Relaxed structures from a DFT study of a free-standing 1.27 nm diameter [110] nanowire of Mo (Im-3m); 36 atoms per repeat

They can include metastable forms, forms that only their symmetry keeps from distorting, and reference structures, such as a clean host or a free molecule. Many lattices were held, and may come from another functional.

A wire (36 Mo atoms), relaxed in PBEsol:
36
Lattice="4.4605 0 0 0 22.9 0 0 -11.45 19.832" pbc="T F F"
Mo 0 4.988 5.574
Mo 2.23 6.462 5.574
Mo 0 1.959 5.721
Mo 2.23 3.401 5.686
Mo 0 8.049 5.686
Mo 2.23 9.491 5.721
Mo 0 0.485 7.747
Mo 2.23 1.801 7.739
Mo 0 3.433 7.698
Mo 2.23 4.942 7.691
Mo 0 6.508 7.691
Mo 2.23 8.017 7.698
Mo 0 9.649 7.739
Mo 2.23 10.965 7.747
Mo 2.23 0.453 9.916
Mo 0 1.791 9.916
Mo 2.23 3.411 9.916
Mo 0 4.928 9.916
Mo 2.23 6.522 9.916
Mo 0 8.039 9.916
Mo 2.23 9.659 9.916
Mo 0 10.997 9.916
Mo 0 0.485 12.085
Mo 2.23 1.801 12.093
Mo 0 3.433 12.133
Mo 2.23 4.942 12.141
Mo 0 6.508 12.141
Mo 2.23 8.017 12.133
Mo 0 9.649 12.093
Mo 2.23 10.965 12.085
Mo 0 1.959 14.111
Mo 2.23 3.401 14.146
Mo 0 8.049 14.146
Mo 2.23 9.491 14.111
Mo 0 4.988 14.258
Mo 2.23 6.462 14.258

A wire (36 Mo atoms), relaxed in r2SCAN:
36
Lattice="4.4605 0 0 0 22.9 0 0 -11.45 19.832" pbc="T F F"
Mo 0 4.982 5.524
Mo 2.23 6.468 5.524
Mo 2.23 3.38 5.63
Mo 0 8.07 5.63
Mo 0 1.933 5.67
Mo 2.23 9.517 5.671
Mo 0 0.433 7.722
Mo 2.23 1.763 7.724
Mo 0 3.416 7.669
Mo 2.23 4.93 7.66
Mo 0 6.52 7.66
Mo 2.23 8.034 7.669
Mo 0 9.687 7.724
Mo 2.23 11.017 7.722
Mo 2.23 0.398 9.916
Mo 0 1.747 9.916
Mo 2.23 3.386 9.916
Mo 0 4.925 9.916
Mo 2.23 6.525 9.916
Mo 0 8.064 9.916
Mo 2.23 9.703 9.916
Mo 0 11.052 9.916
Mo 0 0.433 12.11
Mo 2.23 1.763 12.108
Mo 0 9.687 12.108
Mo 2.23 11.017 12.11
Mo 0 3.416 12.164
Mo 2.23 4.93 12.172
Mo 0 6.52 12.172
Mo 2.23 8.034 12.164
Mo 0 1.933 14.161
Mo 2.23 3.38 14.202
Mo 0 8.07 14.202
Mo 2.23 9.517 14.161
Mo 0 4.982 14.308
Mo 2.23 6.468 14.308
